Relaxed structures from a DFT study of these cases:
- Mo(CO)6 adsorbed on a full inhibitor layer of butyltrihydroxysilane (bound by Si(nBu)(OH)3 + H* → SiC4H11O2* + H2O; 2.8 per nm²) on amorphous SiO2 with 4.1 OH per nm²
- the reaction [C4H11O2Si]* + Mo(CO)6 → [C4H11O2Si]Mo(CO)5* + CO at a full inhibitor layer of butyltrihydroxysilane (bound by Si(nBu)(OH)3 + H* → SiC4H11O2* + H2O; 2.8 per nm²) on amorphous SiO2 with 4.1 OH per nm²
- the reaction Mo(CO)6 → Mo(CO)5* + CO at a full inhibitor layer of butyltrihydroxysilane (bound by Si(nBu)(OH)3 + H* → SiC4H11O2* + H2O; 2.8 per nm²) on amorphous SiO2 with 4.1 OH per nm²
- Mo(CO)6 adsorbed on a full inhibitor layer of butyltrihydroxysilane (bound by Si(nBu)(OH)3 + H* → SiC4H11O2* + H2O; 2.8 per nm²), less one molecule per cell, on amorphous SiO2 with 4.1 OH per nm²
- the reaction [C4H11O2Si]* + Mo(CO)6 → [C4H11O2Si]Mo(CO)5* + CO at a full inhibitor layer of butyltrihydroxysilane (bound by Si(nBu)(OH)3 + H* → SiC4H11O2* + H2O; 2.8 per nm²), less one molecule per cell, on amorphous SiO2 with 4.1 OH per nm²
- the reaction Mo(CO)6 → Mo(CO)5* + CO at a full inhibitor layer of butyltrihydroxysilane (bound by Si(nBu)(OH)3 + H* → SiC4H11O2* + H2O; 2.8 per nm²), less one molecule per cell, on amorphous SiO2 with 4.1 OH per nm²

They can include metastable forms and reference structures, such as a clean host or a free molecule. Learned potentials proposed many of the starting structures, and made any amorphous part.

A slab (C18H42MoO72Si32), relaxed in r2SCAN+rVV10 with the first 34 atoms held:
165
Lattice="12.0481 0 0 -0.1842 12.0409 0 0 0 32.5" pbc="T T F"
H 6.495 8.504 6
H 1.397 2.37 6.221
H 5.891 4.253 6.189
H 11.44 11.547 6.236
O 0.269 11.591 6.618
O 0.771 2.226 6.933
O 8.161 3.645 7.092
H 10.633 4.226 7.212
Si 6.606 3.958 7.436
Si 6.571 8.685 7.449
Si 0.771 0.764 7.654
O 7.192 10.182 7.744
H 2.94 4.14 7.884
Si 9.444 3.98 8.027
O 5.941 2.668 8.148
O 7.549 7.546 8.092
O 5.076 8.57 8.086
O 2.237 0.405 8.21
O 6.488 5.182 8.481
O 9.145 0.083 8.704
O 11.695 0.874 8.784
O 9.067 5.368 8.81
O 3.884 10.753 8.875
O 9.703 2.679 8.951
Si 7.654 6.183 8.968
Si 7.948 10.878 9.001
Si 3.326 0.06 9.347
Si 10.2 1.178 9.301
Si 4.285 9.267 9.312
O 8.806 9.659 9.647
O 2.968 8.441 9.835
O 6.863 11.426 10.101
O 5.329 9.28 10.562
O 2.308 11.819 10.685
Si 3.029 4.3 9.335
O 3.022 5.894 9.494
O 4.472 1.165 9.662
Si 5.375 2.512 9.676
O 4.399 3.75 9.989
O 1.823 3.594 10.16
O 7.279 6.483 10.501
Si 2.844 7.03 10.598
O 6.536 2.615 10.826
O 10.333 1.076 10.896
Si 9.192 9.476 11.215
O 1.41 6.789 11.318
O 11.728 3.262 11.511
O 10.673 10.01 11.481
O 4.125 7.05 11.62
Si 1.294 3.314 11.666
O 9.005 7.963 11.72
Si 7.096 11.483 11.71
O 9.053 3.161 11.835
Si 10.472 2.332 11.906
Si 7.659 7.085 11.943
Si 4.972 8.428 11.93
Si 7.6 2.412 12.042
Si 1.996 0.287 12.134
O 7.967 0.847 12.053
O 8.16 10.345 12.105
O 1.951 1.925 12.235
O 0.306 11.82 12.326
O 6.402 7.963 12.524
O 1.668 4.565 12.663
O 5.848 11.326 12.725
Si 1.142 6.117 12.781
Si 11.432 10.588 12.784
O 3.981 9.273 12.88
O 7.978 5.913 12.973
O 0.289 9.348 13.279
O 2.72 11.616 13.272
O 10.768 1.804 13.381
H 4.669 5.948 13.425
O 11.673 6.123 13.358
O 7.153 2.742 13.562
H 9.276 3.866 13.705
O 1.913 7.16 13.778
O 10.386 11.212 13.872
Si 3.346 10.288 13.981
O 4.912 5.355 14.141
Si 1.114 8.475 14.371
Si 5.954 11.291 14.385
Si 10.392 0.687 14.49
Si 8.474 5.72 14.508
H 7.97 10.293 14.474
O 9.244 4.288 14.572
H 1.51 3.045 14.808
O 6.293 0.742 14.943
O 8.852 0.984 14.863
Si 7.468 1.851 14.922
Si 11.202 6.51 14.906
O 9.612 6.834 14.88
O 2.256 9.495 14.896
O 7.097 10.268 14.879
O 4.537 10.76 14.944
H 5.459 8.254 15.066
O 0.757 3.067 15.405
O -0.009 7.858 15.365
O 7.22 5.813 15.493
Si 5.58 5.913 15.523
O 11.409 0.826 15.717
H -0.018 4.525 15.681
H 2.637 0.791 15.763
O 11.533 5.334 15.947
C 5.128 7.656 15.921
H 4.038 7.769 15.971
O 7.389 2.731 16.239
Si 0.504 1.773 16.432
C 2.097 0.892 16.714
O 5.156 4.841 16.696
H 9.869 4.186 16.818
H 4.888 1.277 16.865
H 4.222 4.823 16.926
H 1.727 11.915 17.068
H 6.839 7.92 17.228
C 5.783 8.213 17.196
H 5.778 9.307 17.151
O 2.239 5.393 17.263
H 7.897 12.009 17.347
H 2.983 2.733 17.435
O 9.636 3.516 17.475
H 3.869 11.079 17.638
H 9.706 0.515 17.716
C 2.961 1.675 17.722
Si 8.067 3.062 17.706
H 8.62 9.587 17.717
C 4.398 1.179 17.837
O 11.999 2.351 17.827
H 11.102 2.751 17.831
H 6.412 4.518 17.889
O 9.736 6.68 17.926
C 1.552 5.851 18.06
O 1.176 9.528 18.137
H 10.257 10.13 18.098
C 8.73 0.305 18.167
C 4.337 11.784 18.329
O 7.212 4.256 18.379
H 5.387 11.494 18.424
H 4.935 1.847 18.52
H 5.067 6.685 18.547
C 10.741 6.694 18.465
C 5.105 7.778 18.491
H 4.063 8.127 18.482
C 9.266 9.944 18.524
H 2.472 1.644 18.701
C 0.919 8.545 18.66
C 8.155 1.576 18.797
H 7.152 1.377 19.191
C 8.703 11.204 19.164
H 9.358 9.137 19.254
H 3.867 11.658 19.308
Mo 0.457 6.748 19.528
H 7.729 10.986 19.618
H 8.76 1.862 19.668
H 6.862 7.97 19.735
C 5.828 8.323 19.715
H 5.849 9.415 19.698
H 9.354 11.532 19.981
C -0.051 4.904 20.308
H 5.349 8.01 20.642
O 11.697 3.885 20.719
C 2.15 6.793 20.684
C 11.497 7.723 21.037
O 3.076 6.811 21.353
O 10.956 8.284 21.87

A slab (C18H42MoO72Si32), relaxed in r2SCAN+rVV10 with the first 34 atoms held:
165
Lattice="12.0481 0 0 -0.1842 12.0409 0 0 0 32.5" pbc="T T F"
H 6.495 8.504 6
H 1.397 2.37 6.221
H 5.891 4.253 6.189
H 11.44 11.547 6.236
O 0.269 11.591 6.618
O 0.771 2.226 6.933
O 8.161 3.645 7.092
H 10.633 4.226 7.212
Si 6.606 3.958 7.436
Si 6.571 8.685 7.449
Si 0.771 0.764 7.654
O 7.192 10.182 7.744
H 2.94 4.14 7.884
Si 9.444 3.98 8.027
O 5.941 2.668 8.148
O 7.549 7.546 8.092
O 5.076 8.57 8.086
O 2.237 0.405 8.21
O 6.488 5.182 8.481
O 9.145 0.083 8.704
O 11.695 0.874 8.784
O 9.067 5.368 8.81
O 3.884 10.753 8.875
O 9.703 2.679 8.951
Si 7.654 6.183 8.968
Si 7.948 10.878 9.001
Si 3.326 0.06 9.347
Si 10.2 1.178 9.301
Si 4.285 9.267 9.312
O 8.806 9.659 9.647
O 2.968 8.441 9.835
O 6.863 11.426 10.101
O 5.329 9.28 10.562
O 2.308 11.819 10.685
Si 3.026 4.302 9.333
O 3.013 5.895 9.474
O 4.472 1.166 9.664
Si 5.371 2.514 9.672
O 4.398 3.752 9.989
O 1.824 3.591 10.16
O 7.296 6.468 10.51
Si 2.853 7.026 10.589
O 6.535 2.62 10.824
O 10.327 1.075 10.897
Si 9.195 9.473 11.215
O 1.417 6.781 11.309
O 11.731 3.262 11.508
O 10.675 10.013 11.482
O 4.135 7.042 11.589
Si 1.299 3.313 11.667
O 9.007 7.962 11.724
Si 7.095 11.477 11.709
O 9.054 3.158 11.849
Si 10.479 2.33 11.905
Si 4.969 8.406 11.926
Si 7.599 2.412 12.035
Si 7.657 7.088 11.951
Si 2.002 0.284 12.136
O 7.955 0.847 12.065
O 8.168 10.35 12.106
O 1.955 1.922 12.234
O 0.315 11.813 12.337
O 6.413 7.979 12.518
O 1.678 4.559 12.665
O 5.851 11.315 12.724
Si 1.163 6.115 12.774
Si 11.431 10.586 12.788
O 3.978 9.27 12.866
O 7.976 5.933 13.008
O 0.273 9.338 13.292
O 2.737 11.621 13.27
O 10.783 1.804 13.379
O 11.694 6.118 13.359
O 7.111 2.755 13.551
H 9.34 3.91 13.683
O 1.922 7.168 13.767
H 5.608 4.278 13.887
O 10.384 11.217 13.873
Si 3.357 10.282 13.97
O 5.14 5.077 14.159
Si 1.123 8.475 14.37
H 7.96 10.247 14.422
Si 5.961 11.277 14.381
Si 10.4 0.693 14.488
Si 8.508 5.736 14.53
O 9.24 4.28 14.568
O 6.302 0.734 14.93
O 8.86 1.012 14.852
Si 7.466 1.852 14.913
H 1.582 3.076 14.853
Si 11.238 6.502 14.908
O 9.652 6.841 14.885
O 2.26 9.504 14.888
O 7.115 10.268 14.882
O 4.547 10.746 14.943
H 3.954 7.432 15.11
H 5.545 8.177 15.113
O 0.767 3.045 15.36
O 0.025 7.843 15.382
Si 5.651 5.792 15.536
O 7.295 5.82 15.572
H 2.648 0.756 15.735
O 11.41 0.832 15.721
H 0.003 4.504 15.661
C 4.903 7.472 15.653
O 11.554 5.31 15.936
O 7.365 2.744 16.224
Si 0.527 1.768 16.413
C 2.124 0.893 16.69
H 4.92 1.283 16.801
H 9.888 4.124 16.768
O 5.243 4.896 16.86
H 4.31 4.889 17.095
C 4.692 7.971 17.09
H 4.093 8.887 17.074
H 1.757 11.93 17.084
O 2.245 5.274 17.232
H 3.024 2.758 17.322
H 8.007 11.939 17.27
O 9.665 3.436 17.411
H 6.493 9.1 17.369
H 9.789 0.466 17.719
C 3 1.715 17.657
Si 8.097 3.01 17.686
H 4.106 7.237 17.657
H 6.684 7.393 17.705
H 8.829 9.521 17.662
H 3.885 11.124 17.661
C 4.438 1.221 17.78
O -0.002 2.352 17.816
H 11.141 2.732 17.822
C 5.998 8.239 17.833
O 9.772 6.612 17.947
H 6.499 4.52 17.991
C 1.571 5.75 18.033
C 8.796 0.238 18.121
O 1.278 9.44 18.093
H 10.406 10.123 18.176
C 4.376 11.844 18.318
H 4.981 1.913 18.434
O 7.301 4.193 18.438
H 5.423 11.542 18.401
C 10.786 6.63 18.468
C 9.392 9.898 18.52
H 2.521 1.73 18.64
C 1.004 8.462 18.618
C 8.179 1.495 18.737
H 7.167 1.279 19.099
C 8.735 11.134 19.119
C 5.779 8.481 19.319
H 9.455 9.091 19.252
H 3.924 11.756 19.311
Mo 0.518 6.679 19.505
H 5.08 9.304 19.488
H 7.738 10.881 19.497
H 8.748 1.782 19.632
H 5.366 7.59 19.798
H 6.713 8.723 19.828
H 9.312 11.477 19.984
C -0.005 4.851 20.314
C 2.228 6.715 20.638
O 11.738 3.84 20.741
C 11.592 7.692 21.016
O 3.166 6.727 21.289
O 11.071 8.272 21.848

A slab (C18H42MoO72Si32), relaxed in r2SCAN+rVV10 with the first 34 atoms held:
165
Lattice="12.0481 0 0 -0.1842 12.0409 0 0 0 32.5" pbc="T T F"
H 6.495 8.504 6
H 1.397 2.37 6.221
H 5.891 4.253 6.189
H 11.44 11.547 6.236
O 0.269 11.591 6.618
O 0.771 2.226 6.933
O 8.161 3.645 7.092
H 10.633 4.226 7.212
Si 6.606 3.958 7.436
Si 6.571 8.685 7.449
Si 0.771 0.764 7.654
O 7.192 10.182 7.744
H 2.94 4.14 7.884
Si 9.444 3.98 8.027
O 5.941 2.668 8.148
O 7.549 7.546 8.092
O 5.076 8.57 8.086
O 2.237 0.405 8.21
O 6.488 5.182 8.481
O 9.145 0.083 8.704
O 11.695 0.874 8.784
O 9.067 5.368 8.81
O 3.884 10.753 8.875
O 9.703 2.679 8.951
Si 7.654 6.183 8.968
Si 7.948 10.878 9.001
Si 3.326 0.06 9.347
Si 10.2 1.178 9.301
Si 4.285 9.267 9.312
O 8.806 9.659 9.647
O 2.968 8.441 9.835
O 6.863 11.426 10.101
O 5.329 9.28 10.562
O 2.308 11.819 10.685
Si 3.022 4.297 9.333
O 3.002 5.89 9.474
O 4.47 1.167 9.663
Si 5.371 2.513 9.674
O 4.395 3.751 9.989
O 1.82 3.584 10.162
O 7.294 6.472 10.505
Si 2.863 7.025 10.586
O 6.527 2.611 10.832
O 10.324 1.083 10.9
Si 9.213 9.473 11.209
O 1.429 6.788 11.316
O 11.726 3.259 11.524
O 10.694 10.011 11.483
O 4.154 7.031 11.575
Si 1.295 3.304 11.668
O 9.031 7.959 11.706
Si 7.103 11.466 11.708
Si 10.458 2.34 11.911
O 9.035 3.163 11.851
Si 7.668 7.102 11.935
Si 4.983 8.398 11.928
Si 7.587 2.407 12.049
Si 2.01 0.277 12.143
O 7.949 0.84 12.074
O 8.191 10.351 12.103
O 1.957 1.918 12.244
O 0.321 11.815 12.355
O 6.445 8.018 12.493
O 1.676 4.555 12.666
O 5.863 11.271 12.724
Si 1.16 6.112 12.77
Si 11.435 10.586 12.797
O 3.969 9.244 12.86
O 7.976 5.946 12.993
O 11.692 6.137 13.346
O 0.285 9.342 13.305
O 2.745 11.604 13.275
O 10.745 1.814 13.39
O 7.118 2.728 13.57
O 1.939 7.145 13.779
H 9.217 3.926 13.873
O 10.374 11.219 13.871
Si 3.366 10.26 13.969
Si 1.134 8.466 14.376
H 7.956 10.159 14.385
Si 5.975 11.223 14.378
Si 10.385 0.691 14.497
Si 8.44 5.859 14.542
O 4.847 6.472 14.522
H 3.887 6.567 14.532
H 1.487 3.042 14.745
O 9.068 4.363 14.719
O 9.65 6.91 14.848
O 6.296 0.681 14.928
O 8.856 1.028 14.908
Si 7.433 1.822 14.92
Si 11.221 6.52 14.895
O 2.28 9.476 14.899
O 7.137 10.227 14.885
O 4.563 10.693 14.944
O 0.743 3.075 15.351
O 0.037 7.836 15.385
O 7.228 6.142 15.532
H -0.024 4.523 15.65
O 11.42 0.826 15.708
H 2.632 0.807 15.772
O 11.486 5.308 15.905
Si 5.646 6.28 15.935
O 7.239 2.702 16.246
H 5.486 4.06 16.265
Si 0.499 1.805 16.408
H 9.695 4.013 16.614
O 2.294 5.649 16.638
H 5.75 8.58 16.609
C 2.097 0.95 16.722
O 5.225 4.882 16.7
H 4.888 1.326 16.855
C 5.434 7.665 17.125
H 1.732 11.988 17.119
H 2.996 2.822 17.36
O 9.544 3.424 17.368
H 4.369 7.805 17.353
H 7.952 11.794 17.388
H 9.706 0.522 17.514
C 1.798 5.978 17.617
C 2.962 1.777 17.692
Si 8.007 2.945 17.705
H 3.863 11.165 17.67
C 4.393 1.268 17.83
O 11.975 2.421 17.778
H 11.066 2.791 17.765
H 8.962 9.456 17.828
H 10.535 10.257 17.784
H 6.428 4.503 18.043
C 8.835 0.214 18.099
O 1.297 9.609 18.126
O 10.032 6.552 18.17
H 7.283 7.261 18.183
C 6.238 7.492 18.42
C 9.704 9.979 18.44
C 4.312 11.885 18.358
H 4.937 1.948 18.496
O 7.17 4.075 18.5
H 5.355 11.591 18.493
C 11.104 6.575 18.56
C 1.168 8.566 18.579
H 2.474 1.792 18.672
H 6.604 9.576 18.749
C 8.182 1.437 18.752
H 5.861 6.632 18.983
C 9.105 11.208 19.109
H 7.209 1.176 19.177
H 10.085 9.27 19.177
Mo 0.96 6.683 19.348
C 6.192 8.728 19.308
H 3.811 11.784 19.325
H 5.148 8.984 19.52
H 8.793 1.763 19.606
H 8.261 10.917 19.743
H 9.845 11.665 19.776
C 0.771 4.765 20.098
C 2.805 6.792 20.227
H 8.01 8.324 20.415
O 0.689 3.72 20.545
C 6.956 8.538 20.611
O 3.819 6.84 20.75
C 0.138 7.468 21.062
H 6.55 7.699 21.18
H 6.904 9.426 21.242
O 11.733 7.92 22.007

A slab (C12H42O66Si32), relaxed in r2SCAN+rVV10 with the first 34 atoms held:
152
Lattice="12.0481 0 0 -0.1842 12.0409 0 0 0 30" pbc="T T F"
H 6.495 8.504 6
H 1.397 2.37 6.221
H 5.891 4.253 6.189
H 11.44 11.547 6.235
O 0.269 11.591 6.618
O 0.771 2.226 6.933
O 8.161 3.645 7.092
H 10.633 4.226 7.212
Si 6.606 3.958 7.436
Si 6.571 8.685 7.449
Si 0.771 0.764 7.654
O 7.192 10.182 7.744
H 2.94 4.14 7.884
Si 9.444 3.98 8.027
O 5.941 2.668 8.148
O 7.549 7.546 8.092
O 5.076 8.57 8.086
O 2.237 0.405 8.21
O 6.488 5.182 8.481
O 9.145 0.083 8.704
O 11.695 0.874 8.784
O 9.067 5.368 8.81
O 3.884 10.753 8.875
O 9.703 2.679 8.951
Si 7.654 6.183 8.968
Si 7.948 10.878 9.001
Si 3.326 0.06 9.346
Si 10.2 1.178 9.301
Si 4.285 9.267 9.312
O 8.806 9.659 9.647
O 2.968 8.441 9.835
O 6.863 11.426 10.101
O 5.329 9.28 10.562
O 2.308 11.819 10.685
Si 3.029 4.308 9.333
O 2.998 5.899 9.488
O 4.47 1.17 9.666
Si 5.372 2.517 9.673
O 4.402 3.759 9.986
O 1.831 3.589 10.158
O 7.3 6.465 10.513
Si 2.842 7.031 10.603
O 6.538 2.626 10.824
O 10.33 1.075 10.898
Si 9.199 9.472 11.212
O 1.413 6.779 11.339
O 11.731 3.271 11.492
O 10.685 10.003 11.464
O 4.13 7.047 11.597
Si 1.298 3.317 11.66
O 9.009 7.963 11.724
Si 7.101 11.478 11.707
Si 10.488 2.331 11.903
O 9.062 3.156 11.855
Si 4.969 8.409 11.928
Si 7.603 2.414 12.034
Si 7.66 7.088 11.954
Si 2.003 0.288 12.134
O 7.959 0.85 12.058
O 8.177 10.353 12.104
O 1.942 1.926 12.238
O 0.319 11.811 12.326
O 6.413 7.98 12.517
O 1.666 4.551 12.678
O 5.858 11.317 12.724
Si 1.161 6.112 12.81
Si 11.441 10.578 12.769
O 3.981 9.279 12.865
O 7.987 5.944 13.019
O 0.294 9.339 13.269
O 2.742 11.634 13.269
O 10.829 1.807 13.372
O 11.711 6.092 13.442
O 7.118 2.758 13.551
H 9.351 3.931 13.666
O 1.929 7.172 13.789
O 10.385 11.209 13.844
H 5.63 4.24 13.896
Si 3.362 10.295 13.968
O 5.162 5.042 14.158
Si 1.13 8.489 14.372
H 7.957 10.222 14.402
Si 5.972 11.277 14.38
Si 10.421 0.682 14.466
Si 8.529 5.741 14.539
O 9.283 4.298 14.556
H 1.167 3.021 14.716
O 8.883 1.02 14.815
O 6.326 0.732 14.932
Si 7.489 1.851 14.907
O 9.65 6.862 14.918
O 2.264 9.522 14.887
O 7.12 10.26 14.876
O 4.554 10.756 14.94
Si 11.239 6.533 14.98
H 3.996 7.417 15.029
H 5.584 8.16 15.138
O 0.023 7.893 15.387
Si 5.669 5.77 15.53
O 0.715 3.102 15.56
O 7.311 5.804 15.579
C 4.911 7.447 15.627
H 2.638 0.81 15.732
O 11.443 0.786 15.691
H -0.051 4.567 15.853
O 11.528 5.402 16.081
O 7.403 2.74 16.219
Si 0.498 1.722 16.477
C 2.122 0.881 16.698
H 4.897 1.384 16.77
O 5.271 4.875 16.86
H 9.933 4.2 16.968
H 4.03 8.846 17.021
H 1.797 11.894 17.046
H 4.341 4.79 17.078
C 4.615 7.922 17.057
H 7.929 11.968 17.098
H 8.719 9.57 17.177
H 2.945 2.748 17.416
H 6.431 8.996 17.428
O 9.687 3.405 17.46
H 3.969 11.152 17.541
H 9.737 0.395 17.56
H 3.985 7.188 17.573
C 2.982 1.687 17.691
Si 8.119 2.967 17.698
C 4.443 1.254 17.756
H 6.54 7.292 17.81
H 10.309 10.03 17.787
O 11.993 2.179 17.913
H 11.122 2.631 17.917
C 5.878 8.164 17.877
C 8.744 0.172 17.962
H 6.512 4.464 18.007
C 9.283 9.797 18.086
C 4.448 11.859 18.221
H 5.507 11.591 18.266
H 4.974 1.933 18.432
O 7.309 4.135 18.46
C 8.188 1.403 18.682
H 2.526 1.624 18.683
H 9.311 8.891 18.694
C 8.66 10.968 18.836
H 7.182 1.197 19.061
H 7.661 10.698 19.195
H 4.024 11.709 19.218
C 5.58 8.453 19.34
H 4.93 9.325 19.446
H 8.796 1.618 19.571
H 9.254 11.2 19.727
H 5.075 7.604 19.808
H 6.494 8.645 19.904

A slab (C12H42O66Si32), relaxed in r2SCAN+rVV10 with the first 34 atoms held:
152
Lattice="12.0481 0 0 -0.1842 12.0409 0 0 0 30" pbc="T T F"
H 6.495 8.504 6
H 1.397 2.37 6.221
H 5.891 4.253 6.189
H 11.44 11.547 6.235
O 0.269 11.591 6.618
O 0.771 2.226 6.933
O 8.161 3.645 7.092
H 10.633 4.226 7.212
Si 6.606 3.958 7.436
Si 6.571 8.685 7.449
Si 0.771 0.764 7.654
O 7.192 10.182 7.744
H 2.94 4.14 7.884
Si 9.444 3.98 8.027
O 5.941 2.668 8.148
O 7.549 7.546 8.092
O 5.076 8.57 8.086
O 2.237 0.405 8.21
O 6.488 5.182 8.481
O 9.145 0.083 8.704
O 11.695 0.874 8.784
O 9.067 5.368 8.81
O 3.884 10.753 8.875
O 9.703 2.679 8.951
Si 7.654 6.183 8.968
Si 7.948 10.878 9.001
Si 3.326 0.06 9.346
Si 10.2 1.178 9.301
Si 4.285 9.267 9.312
O 8.806 9.659 9.647
O 2.968 8.441 9.835
O 6.863 11.426 10.101
O 5.329 9.28 10.562
O 2.308 11.819 10.685
Si 3.016 4.311 9.332
O 3.023 5.905 9.464
O 4.475 1.164 9.662
Si 5.361 2.518 9.667
O 4.384 3.75 9.988
O 1.805 3.63 10.165
O 7.327 6.451 10.525
Si 2.85 7.026 10.586
O 6.531 2.638 10.812
O 10.316 1.072 10.899
Si 9.195 9.483 11.216
O 1.408 6.791 11.292
O 11.725 3.255 11.51
O 10.67 10.037 11.473
O 4.133 7.04 11.587
Si 1.294 3.326 11.674
O 9.016 7.976 11.737
Si 7.087 11.481 11.705
Si 10.476 2.326 11.906
O 9.049 3.158 11.852
Si 4.973 8.399 11.923
Si 7.59 2.421 12.019
Si 7.681 7.079 11.968
Si 2.004 0.306 12.132
O 7.937 0.857 12.054
O 8.164 10.359 12.11
O 1.975 1.938 12.195
O 0.307 11.852 12.322
O 6.418 7.963 12.512
O 1.63 4.582 12.671
O 5.836 11.321 12.713
Si 1.127 6.137 12.758
Si 11.442 10.613 12.769
O 3.984 9.269 12.861
O 8.036 5.954 13.051
O 11.651 6.192 13.33
O 0.303 9.374 13.254
O 2.726 11.62 13.263
O 10.771 1.808 13.388
O 7.079 2.771 13.532
H 9.36 3.865 13.664
H 5.62 4.296 13.711
O 1.904 7.176 13.754
O 10.398 11.22 13.873
O 5.184 5.111 13.985
Si 3.347 10.284 13.957
Si 1.118 8.493 14.346
H 7.912 10.228 14.339
Si 5.934 11.282 14.368
Si 10.347 0.689 14.473
O 9.281 4.208 14.562
Si 8.538 5.657 14.571
O 8.785 0.977 14.763
O 6.235 0.744 14.923
Si 7.417 1.842 14.874
Si 11.28 6.507 14.923
O 2.262 9.501 14.883
O 7.106 10.291 14.861
O 4.533 10.737 14.94
O 9.677 6.726 15.039
H 4.055 7.486 15.006
H 5.686 8.137 15.021
H 0.872 3.647 15.228
O 1.1 2.731 15.44
Si 5.649 5.751 15.412
O -0.001 7.897 15.351
O 7.285 5.703 15.576
C 5.003 7.467 15.553
O 11.239 0.858 15.789
O 11.905 5.339 15.828
O 7.37 2.7 16.216
H 11.417 4.638 16.319
H 4.209 4.388 16.435
H 1.801 11.739 16.373
Si 0.131 1.994 16.526
O 5.047 4.814 16.64
H 3.024 1.076 16.679
H 4.361 8.979 16.943
H 8.299 11.768 16.86
C 4.804 7.979 16.985
O 11.212 3.172 17.13
C 2.348 0.362 17.166
H 6.85 8.59 17.202
H 10.563 10.666 17.411
H 4.084 7.344 17.513
H 10.352 2.988 17.565
H 3.792 11.104 17.649
H 6.161 0.405 17.78
C 1.164 1.127 17.78
Si 7.383 2.451 17.845
C 6.1 8.046 17.787
H 5.799 4.001 17.938
H 6.501 7.036 17.932
C 7.993 11.665 17.905
H 7.54 10.671 17.972
C 2.951 11.569 18.175
C 7.11 0.67 18.263
H 0.532 0.438 18.353
O 8.872 2.954 18.387
C 10.193 10.555 18.434
H 1.528 1.877 18.49
O 6.278 3.399 18.544
H 9.697 9.584 18.502
H 2.324 10.744 18.531
H 9.922 0.608 18.714
C 9.232 11.682 18.792
H 8.826 3.735 18.945
H 4.196 1.219 19.041
H 5.537 9.739 19.019
C 5.904 8.716 19.141
H 11.058 10.533 19.1
H 6.9 0.629 19.339
C 3.649 0.329 19.365
H 5.172 8.174 19.744
H 6.836 8.762 19.708
H 8.922 11.587 19.839
H 2.832 0.659 20.01
H 4.142 11.772 19.979
